Relaxed surfaces of SrGa12O19 (P63/mmc)

Miller indices refer to the conventional cell with roughly a = 5.8 Å, c = 22.8 Å. A slab's termination, or an adsorbate's site, needn't be the most stable one. Unless it was free, the lattice is the bulk crystal's, which may come from another functional.

A (10-10) slab with NH3 added as an adsorbate (48 Ga, 3 H, 1 N, 76 O and 4 Sr atoms), relaxed in r2SCAN with the first 38 atoms held:
132
Lattice="5.7988 0 0 0 22.7779 0 0 0 27.1179" pbc="T T F"
Sr 3.264 5.697 6.527
O 0.08 5.692 6.736
O 2.076 3.601 7.15
O 2.068 7.784 7.153
O 5.099 2.578 7.327
O 5.089 8.81 7.327
Ga 0.406 4.249 7.97
Ga 0.398 7.133 7.974
Ga 3.307 2.675 8.07
Ga 3.295 8.719 8.071
Ga 5.761 0.877 8.175
Ga 5.759 10.506 8.173
O 5.776 12.534 8.182
O 5.776 21.631 8.182
O 2.892 12.761 8.3
O 2.892 21.406 8.3
O 4.288 5.696 8.698
O 1.566 1.206 8.994
O 1.569 10.181 8.988
Ga 1.375 13.667 9.008
Ga 4.406 13.682 9.013
Ga 1.375 20.499 9.008
Ga 4.405 20.484 9.013
O 4.178 1.164 9.107
O 1.229 5.692 9.072
O 4.179 10.225 9.111
Ga 2.899 0 9.799
O 0 3.422 9.844
O 2.899 3.42 9.799
Ga 2.899 5.694 9.799
O 0 7.967 9.844
O 2.899 7.969 9.799
Ga 2.899 11.389 9.799
O 0 14.811 9.754
O 2.899 14.809 9.799
Ga 2.899 17.083 9.799
O 0 19.356 9.754
O 2.899 19.358 9.799
Ga 1.438 2.484 10.603
Ga 1.444 8.914 10.603
Ga 4.353 2.519 10.699
Ga 4.348 8.882 10.699
O 1.543 12.559 10.654
O 4.255 12.575 10.666
O 1.354 17.082 10.743
O 1.541 21.608 10.654
O 4.243 21.588 10.659
O 4.434 17.086 10.768
Sr 5.764 5.736 11.283
O 2.876 1.219 11.364
O 2.887 10.17 11.377
O 5.784 1.302 11.488
O 5.793 10.107 11.478
Ga 5.795 15.665 11.513
Ga 0.004 18.434 11.467
Ga 2.939 20.247 11.511
Ga 5.788 22.222 11.505
O 2.963 5.7 11.615
Ga 0.001 11.988 11.57
Ga 2.921 13.877 11.554
O 1.451 3.416 12.293
O 4.379 3.438 12.345
O 4.412 7.938 12.338
O 1.429 7.964 12.289
O 1.484 14.774 12.378
O 4.332 14.788 12.41
O 1.501 19.39 12.351
O 4.35 19.392 12.407
O 0.053 17.137 12.967
Ga 2.851 0.681 13.125
Ga 0.029 8.905 13.119
Ga 2.903 10.751 13.15
Ga 0.024 2.616 13.181
Ga 2.886 4.372 13.152
Ga 2.892 7.056 13.174
O 2.909 12.613 13.161
Sr 2.814 16.9 13.227
O 2.903 21.592 13.158
O 0.012 12.508 13.336
O 5.765 21.659 13.28
O 1.557 5.677 13.752
O 4.16 5.673 13.848
Ga 1.492 20.419 13.921
O 1.305 1.289 14.014
O 4.392 1.286 14.018
O 1.357 10.101 14.025
O 4.453 10.097 14.014
Ga 4.362 20.402 14.028
Ga 1.502 13.767 14.085
Ga 4.329 13.805 14.153
Ga 5.78 5.729 14.572
O 0.034 14.708 14.801
Ga 5.659 17.508 14.757
Ga 5.697 0.111 14.868
O 2.907 14.824 14.854
O 0.095 19.462 14.857
O 2.912 19.576 14.909
O 5.779 3.615 14.963
O 0 7.695 15.002
O 2.891 7.873 15.002
Ga 0.005 11.372 14.998
O 2.856 3.464 15.156
O 3.998 17.343 15.512
O 1.277 21.765 15.486
Ga 1.491 8.949 15.621
Ga 4.306 8.945 15.603
O 1.427 12.437 15.606
O 4.38 12.43 15.592
Ga 1.47 2.352 15.677
Ga 4.262 2.385 15.662
O 4.47 21.665 15.672
O 1.064 16.942 15.963
O 5.75 1.446 16.342
O 5.797 9.895 16.317
Ga 2.908 11.789 16.447
O 2.86 1.208 16.52
O 2.902 9.924 16.546
Ga 0.454 15.16 16.496
Ga 2.856 22.108 16.478
Ga 0.497 20.379 16.582
Ga 3.413 18.964 16.717
Ga 3.229 16.08 16.795
O 2.248 20.545 17.406
O 5.094 19.446 17.513
O 1.891 15.011 17.609
O 4.823 15.477 17.578
O 2.847 17.672 17.877
H 2.463 13.652 18.02
N 2.968 12.698 18.186
Sr 0.483 17.414 18.333
H 3.927 12.934 18.425
H 2.549 12.199 18.962

A (10-10) slab with NH3 added as an adsorbate (48 Ga, 3 H, 1 N, 76 O and 4 Sr atoms), relaxed in r2SCAN with the first 38 atoms held:
132
Lattice="5.7988 0 0 0 22.7779 0 0 0 27.1179" pbc="T T F"
Sr 3.264 5.697 6.527
O 0.08 5.692 6.736
O 2.076 3.601 7.15
O 2.068 7.784 7.153
O 5.099 2.578 7.327
O 5.089 8.81 7.327
Ga 0.406 4.249 7.97
Ga 0.398 7.133 7.974
Ga 3.307 2.675 8.07
Ga 3.295 8.719 8.071
Ga 5.761 0.877 8.175
Ga 5.759 10.506 8.173
O 5.776 12.534 8.182
O 5.776 21.631 8.182
O 2.892 12.761 8.3
O 2.892 21.406 8.3
O 4.288 5.696 8.698
O 1.566 1.206 8.994
O 1.569 10.181 8.988
Ga 1.375 13.667 9.008
Ga 4.406 13.682 9.013
Ga 1.375 20.499 9.008
Ga 4.405 20.484 9.013
O 4.178 1.164 9.107
O 1.229 5.692 9.072
O 4.179 10.225 9.111
Ga 2.899 0 9.799
O 0 3.422 9.844
O 2.899 3.42 9.799
Ga 2.899 5.694 9.799
O 0 7.967 9.844
O 2.899 7.969 9.799
Ga 2.899 11.389 9.799
O 0 14.811 9.754
O 2.899 14.809 9.799
Ga 2.899 17.083 9.799
O 0 19.356 9.754
O 2.899 19.358 9.799
Ga 1.443 2.474 10.623
Ga 1.437 8.923 10.62
O 1.532 12.544 10.623
O 4.247 12.577 10.647
Ga 4.347 2.506 10.719
Ga 4.353 8.888 10.713
O 1.34 17.101 10.688
O 4.443 17.099 10.728
O 1.55 21.601 10.67
O 4.259 21.594 10.683
Sr 5.763 5.643 11.266
O 2.887 1.201 11.378
O 2.88 10.178 11.382
Ga 5.772 15.731 11.44
O 5.795 1.279 11.501
O 5.783 10.12 11.501
Ga 5.79 11.998 11.525
Ga 2.924 13.898 11.506
Ga 0.019 18.452 11.469
Ga 2.944 20.251 11.527
O 2.945 5.692 11.63
Ga 0.012 22.176 11.582
O 1.448 14.816 12.215
O 1.446 3.414 12.319
O 1.529 19.322 12.335
O 4.395 3.452 12.357
O 1.42 8.04 12.354
O 4.406 7.993 12.388
O 4.303 14.849 12.353
O 4.361 19.358 12.378
O 0.043 17.104 12.942
Ga 2.879 7.024 13.043
Ga 2.903 0.552 13.124
Ga 2.871 10.832 13.139
O 2.848 12.672 13.081
Ga 0.026 2.522 13.176
Ga 0.008 9.021 13.215
Sr 2.864 17.013 13.208
O 2.906 21.461 13.202
Ga 2.891 4.308 13.264
O 5.759 12.606 13.261
O 0.053 21.533 13.345
O 1.552 5.763 13.825
Ga 1.376 13.857 13.83
O 4.145 5.775 13.922
O 1.365 1.114 14.019
O 4.451 1.143 13.983
O 4.409 10.244 14.046
Ga 1.517 20.218 13.989
O 1.327 10.277 14.07
Ga 4.262 13.992 14.084
Ga 4.364 20.232 14.082
Ga 5.767 6.243 14.479
O 2.724 14.883 14.647
O 5.797 14.952 14.717
Ga 5.76 16.992 14.789
O 0.076 19.26 14.838
O 0.006 3.384 14.92
O 2.932 19.265 14.861
Ga 5.795 22.711 14.941
O 2.893 3.385 14.999
O 5.785 8.028 14.98
Ga 5.728 11.581 14.971
O 2.858 8.145 15.51
O 4.34 12.698 15.49
Ga 1.471 2.291 15.601
Ga 4.325 2.296 15.578
O 1.251 12.785 15.563
O 4.422 21.556 15.593
O 4.157 16.969 15.705
Ga 1.495 9.335 15.796
Ga 4.199 9.349 15.79
O 1.326 21.515 15.775
O 1.305 16.828 16.025
O 5.79 1.278 16.342
Ga 1.103 14.88 16.344
O 5.745 10.201 16.394
O 2.9 1.29 16.491
Ga 2.829 12.431 16.453
Ga 2.935 22.219 16.462
O 2.837 10.554 16.593
Ga 0.351 19.935 16.572
Ga 3.241 18.365 16.735
Ga 3.879 15.595 17.134
O 2.638 14.161 17.291
O 1.773 19.323 17.525
O 4.74 19.32 17.529
O 5.573 15.111 17.633
O 3.15 16.978 18.113
H 3.982 20.792 18.165
N 3.173 21.452 18.258
Sr 0.647 17.304 18.364
H 2.404 20.765 18.37
H 3.272 22.088 19.039

A (10-10) slab with NH3 added as an adsorbate (48 Ga, 3 H, 1 N, 76 O and 4 Sr atoms), relaxed in r2SCAN with the first 38 atoms held:
132
Lattice="5.7988 0 0 0 22.7779 0 0 0 27.1179" pbc="T T F"
Sr 3.264 5.697 6.527
O 0.08 5.692 6.736
O 2.076 3.601 7.15
O 2.068 7.784 7.153
O 5.099 2.578 7.327
O 5.089 8.81 7.327
Ga 0.406 4.249 7.97
Ga 0.398 7.133 7.974
Ga 3.307 2.675 8.07
Ga 3.295 8.719 8.071
Ga 5.761 0.877 8.175
Ga 5.759 10.506 8.173
O 5.776 12.534 8.182
O 5.776 21.631 8.182
O 2.892 12.761 8.3
O 2.892 21.406 8.3
O 4.288 5.696 8.698
O 1.566 1.206 8.994
O 1.569 10.181 8.988
Ga 1.375 13.667 9.008
Ga 4.406 13.682 9.013
Ga 1.375 20.499 9.008
Ga 4.405 20.484 9.013
O 4.178 1.164 9.107
O 1.229 5.692 9.072
O 4.179 10.225 9.111
Ga 2.899 0 9.799
O 0 3.422 9.844
O 2.899 3.42 9.799
Ga 2.899 5.694 9.799
O 0 7.967 9.844
O 2.899 7.969 9.799
Ga 2.899 11.389 9.799
O 0 14.811 9.754
O 2.899 14.809 9.799
Ga 2.899 17.083 9.799
O 0 19.356 9.754
O 2.899 19.358 9.799
Ga 1.442 2.484 10.638
Ga 1.436 8.922 10.628
O 1.531 12.548 10.63
Ga 4.344 2.524 10.741
Ga 4.353 8.887 10.721
O 4.247 12.574 10.65
O 1.334 17.091 10.662
O 4.446 17.089 10.712
O 1.547 21.604 10.661
O 4.251 21.59 10.666
Sr 5.783 5.662 11.346
O 2.88 1.2 11.377
O 2.876 10.188 11.39
Ga 5.784 15.721 11.435
Ga 0.032 18.426 11.441
O 5.785 1.289 11.507
O 5.779 10.124 11.527
Ga 5.789 12.003 11.542
Ga 2.922 13.89 11.504
Ga 2.959 20.243 11.509
Ga 5.798 22.189 11.536
O 2.961 5.658 11.616
O 1.467 14.828 12.224
O 4.318 14.843 12.321
O 1.545 19.296 12.3
O 4.36 19.306 12.345
O 1.455 3.398 12.377
O 4.377 3.417 12.431
O 1.426 8.045 12.362
O 4.397 7.998 12.397
O 0.057 17.101 12.93
Ga 2.876 6.971 12.989
Ga 2.869 0.51 13.101
O 2.848 12.69 13.101
Ga 0.03 2.508 13.227
Ga 0.002 9.016 13.247
Ga 2.857 10.845 13.15
Sr 2.908 17.008 13.174
O 2.923 21.427 13.161
O 5.764 12.635 13.276
O 5.795 21.481 13.262
Ga 2.883 4.297 13.362
O 1.526 5.759 13.819
O 4.145 5.774 13.947
Ga 1.412 13.917 13.866
Ga 1.541 20.2 13.927
O 1.326 1.068 13.983
O 4.408 1.062 13.992
Ga 4.422 20.152 14.03
O 1.324 10.305 14.104
O 4.38 10.272 14.087
Ga 4.291 14.006 14.053
O 2.797 14.933 14.642
Ga 5.765 6.278 14.657
O 5.797 14.994 14.699
Ga 5.797 17.066 14.787
O 0.151 19.2 14.829
O 2.969 19.248 14.829
Ga 5.722 22.637 14.843
O 5.791 3.186 15.036
O 5.787 8.115 14.981
Ga 5.708 11.621 14.977
O 2.871 3.23 15.19
O 4.34 12.771 15.525
O 1.311 21.494 15.485
O 1.211 12.86 15.584
O 4.494 21.381 15.633
Ga 1.478 2.028 15.678
Ga 4.287 2.068 15.667
O 4.158 17.084 15.654
O 2.844 8.2 15.809
Ga 1.47 9.406 15.858
Ga 4.16 9.456 15.869
O 1.249 16.79 16.097
H 0.12 4.478 16.168
O 5.768 1.063 16.376
O 5.724 10.287 16.44
Ga 0.862 14.855 16.413
O 2.884 0.912 16.503
N 0.156 5.475 16.464
Ga 2.807 12.558 16.467
Ga 0.51 20.07 16.527
Ga 2.893 21.79 16.453
O 2.803 10.689 16.622
Ga 3.472 18.599 16.731
H 1.066 5.698 16.854
Ga 3.662 15.772 16.99
H 5.219 5.696 17.122
O 2.482 14.298 17.307
O 2.286 20.148 17.336
O 5.113 19.216 17.539
O 5.316 15.194 17.635
O 3.078 17.255 18.024
Sr 0.61 17.279 18.36

A (10-10) slab with NH3 added as an adsorbate (48 Ga, 3 H, 1 N, 76 O and 4 Sr atoms), relaxed in r2SCAN with the first 38 atoms held:
132
Lattice="5.7988 0 0 0 22.7779 0 0 0 27.1179" pbc="T T F"
Sr 3.264 5.697 6.527
O 0.08 5.692 6.736
O 2.076 3.601 7.15
O 2.068 7.784 7.153
O 5.099 2.578 7.327
O 5.089 8.81 7.327
Ga 0.406 4.249 7.97
Ga 0.398 7.133 7.974
Ga 3.307 2.675 8.07
Ga 3.295 8.719 8.071
Ga 5.761 0.877 8.175
Ga 5.759 10.506 8.173
O 5.776 12.534 8.182
O 5.776 21.631 8.182
O 2.892 12.761 8.3
O 2.892 21.406 8.3
O 4.288 5.696 8.698
O 1.566 1.206 8.994
O 1.569 10.181 8.988
Ga 1.375 13.667 9.008
Ga 4.406 13.682 9.013
Ga 1.375 20.499 9.008
Ga 4.405 20.484 9.013
O 4.178 1.164 9.107
O 1.229 5.692 9.072
O 4.179 10.225 9.111
Ga 2.899 0 9.799
O 0 3.422 9.844
O 2.899 3.42 9.799
Ga 2.899 5.694 9.799
O 0 7.967 9.844
O 2.899 7.969 9.799
Ga 2.899 11.389 9.799
O 0 14.811 9.754
O 2.899 14.809 9.799
Ga 2.899 17.083 9.799
O 0 19.356 9.754
O 2.899 19.358 9.799
Ga 1.438 2.484 10.604
Ga 1.444 8.913 10.604
Ga 4.353 2.518 10.7
Ga 4.347 8.88 10.699
O 1.543 12.559 10.653
O 4.255 12.575 10.665
O 1.354 17.081 10.741
O 1.541 21.608 10.652
O 4.243 21.588 10.658
O 4.434 17.086 10.766
Sr 5.766 5.733 11.286
O 2.876 1.219 11.363
O 2.886 10.172 11.377
O 5.784 1.303 11.487
O 5.793 10.107 11.476
Ga 5.796 15.666 11.513
Ga 0.004 18.435 11.466
Ga 2.938 20.248 11.512
Ga 5.788 22.222 11.505
O 2.961 5.701 11.615
Ga 0.001 11.987 11.568
Ga 2.92 13.878 11.553
O 1.45 3.416 12.294
O 4.379 3.44 12.344
O 4.413 7.94 12.338
O 1.428 7.966 12.29
O 1.5 19.39 12.349
O 1.485 14.775 12.377
O 4.33 14.788 12.409
O 4.348 19.39 12.406
O 0.054 17.136 12.963
Ga 2.85 0.68 13.125
Ga 0.029 8.909 13.117
Ga 2.904 10.752 13.15
Ga 0.023 2.617 13.183
Ga 2.885 4.37 13.155
Ga 2.891 7.056 13.175
O 2.908 12.615 13.159
Sr 2.814 16.908 13.222
O 2.901 21.59 13.156
O 0.015 12.507 13.332
O 5.764 21.656 13.278
O 1.556 5.679 13.75
O 4.159 5.675 13.848
Ga 1.49 20.417 13.92
O 1.304 1.286 14.012
O 4.391 1.285 14.015
O 1.357 10.102 14.023
O 4.454 10.097 14.012
Ga 4.359 20.401 14.029
Ga 1.5 13.767 14.082
Ga 4.326 13.804 14.15
Ga 5.779 5.735 14.574
O 0.03 14.707 14.792
Ga 5.658 17.505 14.754
Ga 5.694 0.108 14.869
O 2.905 14.825 14.859
O 0.093 19.459 14.856
O 2.909 19.57 14.905
O 5.778 3.614 14.961
O 0 7.696 15.01
O 2.891 7.876 15.003
Ga 0.007 11.374 14.996
O 2.855 3.462 15.148
O 3.996 17.338 15.504
O 1.273 21.761 15.487
Ga 4.307 8.949 15.604
Ga 1.492 8.952 15.622
O 1.426 12.441 15.607
O 4.38 12.431 15.583
Ga 1.468 2.35 15.676
Ga 4.26 2.384 15.66
O 4.464 21.663 15.666
O 1.056 16.927 15.96
O 5.748 1.442 16.34
O 5.797 9.901 16.316
Ga 2.91 11.796 16.448
O 2.857 1.207 16.518
O 2.902 9.93 16.547
Ga 0.437 15.144 16.493
Ga 2.854 22.107 16.476
Ga 0.499 20.372 16.584
Ga 3.411 18.956 16.712
Ga 3.209 16.069 16.773
O 2.25 20.539 17.403
O 5.095 19.434 17.509
O 1.869 15.01 17.61
O 4.799 15.453 17.566
O 2.84 17.661 17.864
H 2.459 13.669 18.011
N 3.012 12.737 18.167
H 3.968 13.043 18.33
Sr 0.476 17.4 18.329
H 2.672 12.243 18.983

A (10-10) slab with NH3 added as an adsorbate (48 Ga, 3 H, 1 N, 76 O and 4 Sr atoms), relaxed in r2SCAN with the first 38 atoms held:
132
Lattice="5.7988 0 0 0 22.7779 0 0 0 27.1179" pbc="T T F"
Sr 3.264 5.697 6.527
O 0.08 5.692 6.736
O 2.076 3.601 7.15
O 2.068 7.784 7.153
O 5.099 2.578 7.327
O 5.089 8.81 7.327
Ga 0.406 4.249 7.97
Ga 0.398 7.133 7.974
Ga 3.307 2.675 8.07
Ga 3.295 8.719 8.071
Ga 5.761 0.877 8.175
Ga 5.759 10.506 8.173
O 5.776 12.534 8.182
O 5.776 21.631 8.182
O 2.892 12.761 8.3
O 2.892 21.406 8.3
O 4.288 5.696 8.698
O 1.566 1.206 8.994
O 1.569 10.181 8.988
Ga 1.375 13.667 9.008
Ga 4.406 13.682 9.013
Ga 1.375 20.499 9.008
Ga 4.405 20.484 9.013
O 4.178 1.164 9.107
O 1.229 5.692 9.072
O 4.179 10.225 9.111
Ga 2.899 0 9.799
O 0 3.422 9.844
O 2.899 3.42 9.799
Ga 2.899 5.694 9.799
O 0 7.967 9.844
O 2.899 7.969 9.799
Ga 2.899 11.389 9.799
O 0 14.811 9.754
O 2.899 14.809 9.799
Ga 2.899 17.083 9.799
O 0 19.356 9.754
O 2.899 19.358 9.799
Ga 1.438 2.485 10.605
Ga 1.444 8.913 10.607
Ga 4.354 2.519 10.701
Ga 4.347 8.881 10.702
O 1.541 12.562 10.654
O 4.253 12.578 10.665
O 1.355 17.079 10.736
O 1.541 21.606 10.654
O 4.244 21.586 10.659
O 4.432 17.084 10.772
Sr 5.765 5.738 11.284
O 2.876 1.216 11.362
O 2.884 10.178 11.381
O 5.784 1.301 11.486
O 5.791 10.105 11.471
Ga 5.795 15.656 11.518
Ga 0.011 18.432 11.46
Ga 2.941 20.252 11.512
Ga 5.789 22.224 11.505
O 2.96 5.699 11.617
Ga 5.797 11.981 11.569
Ga 2.915 13.874 11.551
O 1.452 3.415 12.293
O 4.377 3.434 12.347
O 4.412 7.938 12.338
O 1.424 7.965 12.29
O 1.505 19.387 12.349
O 1.486 14.776 12.386
O 4.318 14.794 12.413
O 4.348 19.378 12.404
O 0.071 17.133 12.955
Ga 2.851 0.678 13.124
Ga 0.025 8.911 13.125
Ga 0.025 2.625 13.19
Ga 2.885 4.372 13.154
Ga 2.889 7.062 13.179
Ga 2.897 10.756 13.162
O 2.901 12.628 13.16
Sr 2.844 16.917 13.162
O 2.908 21.586 13.155
O 0 12.508 13.328
O 5.762 21.647 13.278
O 1.555 5.676 13.754
O 4.158 5.673 13.851
Ga 1.495 20.419 13.92
O 1.304 1.28 14.007
O 4.391 1.272 14.017
O 1.346 10.111 14.016
O 4.451 10.105 14.006
Ga 4.367 20.388 14.023
Ga 1.488 13.758 14.088
Ga 4.302 13.78 14.148
Ga 5.778 5.773 14.568
Ga 5.681 17.495 14.743
O 0.005 14.704 14.766
Ga 5.697 0.107 14.866
O 2.897 14.848 14.889
O 0.106 19.446 14.858
O 2.913 19.577 14.904
O 5.779 3.595 14.96
O 5.795 7.713 14.995
O 2.886 7.883 14.993
Ga 5.791 11.387 15.017
O 2.857 3.453 15.149
O 4.005 17.353 15.453
O 1.281 21.758 15.474
Ga 1.492 8.972 15.621
Ga 4.29 8.972 15.605
O 4.352 12.437 15.588
O 1.426 12.452 15.591
Ga 1.468 2.344 15.675
Ga 4.266 2.38 15.66
O 4.486 21.644 15.69
O 1.049 16.86 15.968
O 5.751 1.428 16.341
O 5.789 9.907 16.313
O 2.861 1.194 16.514
O 2.89 9.942 16.524
Ga 2.894 11.834 16.541
Ga 0.338 15.111 16.476
Ga 2.855 22.097 16.476
Ga 3.163 16.068 16.645
Ga 0.461 20.395 16.578
Ga 3.386 18.96 16.703
O 2.223 20.536 17.401
O 4.729 15.484 17.533
O 5.07 19.426 17.502
O 1.812 14.982 17.595
O 2.792 17.629 17.8
H 2.18 14.041 17.9
N 2.842 12.685 18.227
Sr 0.424 17.407 18.313
H 3.772 12.93 18.548
H 2.397 12.142 18.957

A (10-10) slab (48 Ga, 76 O and 4 Sr atoms), relaxed in r2SCAN with the first 38 atoms held:
128
Lattice="5.7988 0 0 0 22.7779 0 0 0 27.1179" pbc="T T F"
Sr 3.264 5.697 6.527
O 0.08 5.692 6.736
O 2.076 3.601 7.15
O 2.068 7.784 7.153
O 5.099 2.578 7.327
O 5.089 8.81 7.327
Ga 0.406 4.249 7.97
Ga 0.398 7.133 7.974
Ga 3.307 2.675 8.07
Ga 3.295 8.719 8.071
Ga 5.761 0.877 8.175
Ga 5.759 10.506 8.173
O 5.776 12.534 8.182
O 5.776 21.631 8.182
O 2.892 12.761 8.3
O 2.892 21.406 8.3
O 4.288 5.696 8.698
O 1.566 1.206 8.994
O 1.569 10.181 8.988
Ga 1.375 13.667 9.008
Ga 4.406 13.682 9.013
Ga 1.375 20.499 9.008
Ga 4.405 20.484 9.013
O 4.178 1.164 9.107
O 1.229 5.692 9.072
O 4.179 10.225 9.111
Ga 2.899 0 9.799
O 0 3.422 9.844
O 2.899 3.42 9.799
Ga 2.899 5.694 9.799
O 0 7.967 9.844
O 2.899 7.969 9.799
Ga 2.899 11.389 9.799
O 0 14.811 9.754
O 2.899 14.809 9.799
Ga 2.899 17.083 9.799
O 0 19.356 9.754
O 2.899 19.358 9.799
Ga 1.439 2.482 10.602
Ga 1.443 8.912 10.597
O 1.543 21.611 10.65
Ga 4.353 2.517 10.698
Ga 4.348 8.879 10.694
O 1.541 12.553 10.657
O 4.253 12.572 10.671
O 1.352 17.085 10.743
O 4.245 21.593 10.656
O 4.441 17.089 10.756
Sr 5.766 5.72 11.29
O 2.878 1.224 11.364
O 2.885 10.158 11.364
O 5.785 1.304 11.486
O 5.791 10.118 11.49
Ga 5.792 15.689 11.5
Ga 0.003 18.44 11.477
Ga 2.943 20.242 11.511
Ga 5.791 22.22 11.504
O 2.961 5.705 11.613
Ga 5.798 12.006 11.583
Ga 2.926 13.888 11.557
O 1.448 3.42 12.291
O 4.384 3.447 12.339
O 1.43 7.977 12.293
O 4.409 7.952 12.343
O 1.468 14.764 12.353
O 4.353 14.774 12.402
O 1.505 19.393 12.351
O 4.361 19.41 12.406
O 0.037 17.142 12.979
Ga 2.859 0.683 13.127
Ga 0.028 8.921 13.106
Ga 2.897 10.732 13.122
Ga 0.023 2.606 13.173
Ga 2.886 4.363 13.162
Ga 2.89 7.044 13.16
O 2.899 12.581 13.168
O 2.904 21.598 13.152
Sr 2.773 16.912 13.346
O 5.781 21.672 13.278
O 0.002 12.504 13.371
O 1.555 5.679 13.742
O 4.161 5.676 13.837
Ga 1.503 20.423 13.92
O 1.314 1.297 14.015
O 4.402 1.303 14.011
O 1.358 10.097 14.04
O 4.439 10.098 14.032
Ga 4.366 20.42 14.033
Ga 1.489 13.78 14.051
Ga 4.353 13.855 14.161
Ga 5.779 5.691 14.574
O 2.891 14.789 14.773
Ga 5.664 17.528 14.781
Ga 5.706 0.115 14.872
O 0.062 14.712 14.856
O 0.099 19.486 14.853
O 2.925 19.563 14.903
O 5.782 3.634 14.962
O 5.797 7.664 15.02
O 2.887 7.855 15.012
Ga 5.79 11.359 15.022
O 2.861 3.474 15.133
O 1.285 21.774 15.502
Ga 1.472 8.904 15.62
Ga 4.317 8.898 15.6
O 4.028 17.337 15.581
O 4.45 21.696 15.632
Ga 1.476 2.364 15.675
Ga 4.264 2.394 15.661
O 1.394 12.441 15.66
O 4.394 12.449 15.66
O 1.151 17.034 15.921
Ga 2.895 11.696 16.216
O 5.756 1.462 16.336
O 5.79 9.871 16.311
O 2.866 1.237 16.522
Ga 0.659 15.237 16.506
Ga 2.872 22.135 16.479
O 2.898 9.907 16.551
Ga 0.58 20.351 16.586
Ga 3.478 18.981 16.731
Ga 3.425 16.136 17.028
O 2.315 20.555 17.402
O 5.16 19.468 17.523
O 2.075 15.049 17.598
O 5.065 15.599 17.645
O 2.962 17.746 17.978
Sr 0.62 17.458 18.41
